Relaxed surfaces of YN (Fm-3m)

Miller indices refer to the conventional cell with roughly a = 4.9 Å. A slab's termination, or an adsorbate's site, needn't be the most stable one. Unless it was free, the lattice is the bulk crystal's, which may come from another functional.

A (511) slab (30 N and 30 Y atoms), relaxed in r2SCAN:
60
Lattice="6.924 0 0 -1.731 8.9945 0 0 0 29.4335" pbc="T T F"
Y 0.004 0.49 7.697
N 1.555 1.866 8.255
N 5.367 1.858 8.259
Y 3.465 3.233 8.595
Y -0.003 3.489 8.715
N 1.745 5.048 9.195
N 5.168 5.041 9.195
Y 0.039 6.65 9.63
Y 3.437 6.585 9.598
N 5.198 8.394 9.708
N 1.725 8.245 10.164
Y 1.77 0.974 10.409
Y 5.147 0.956 10.397
N 3.456 2.64 10.871
N 0.011 2.717 10.992
Y 1.739 4.303 11.43
Y 5.188 4.32 11.426
N -0.022 6.025 11.88
N 3.486 6.016 11.884
Y 1.734 7.672 12.375
Y 5.191 7.661 12.418
N 1.703 0.331 12.836
N 5.216 0.332 12.845
Y -0.006 1.988 13.268
Y 3.471 1.992 13.302
N 1.746 3.676 13.793
N 5.174 3.658 13.769
Y 0.008 5.317 14.241
Y 3.457 5.315 14.247
N 1.731 6.996 14.717
N 5.193 6.996 14.717
Y 0.005 8.676 15.186
Y 3.454 8.674 15.192
N 3.447 1.321 15.641
N 0.019 1.339 15.665
Y 1.722 3.005 16.131
Y 5.199 3.009 16.165
N -0.023 4.665 16.588
N 3.49 4.666 16.598
Y 5.195 6.331 17.015
Y 1.728 6.32 17.059
N -0.024 7.976 17.549
N 3.484 7.966 17.554
Y 0.005 0.677 18.007
Y 3.454 0.694 18.004
N 5.182 2.28 18.441
N 1.737 2.357 18.563
Y 0.046 4.041 19.037
Y 3.423 4.023 19.024
N 1.737 5.747 19.27
N 5.188 5.597 19.725
Y 3.423 7.342 19.804
Y 0.025 7.407 19.835
N 1.717 8.944 20.238
N -1.706 8.95 20.238
Y 5.196 1.508 20.719
Y 1.728 1.764 20.839
N -0.175 3.139 21.174
N 3.638 3.131 21.179
Y 5.189 4.507 21.736
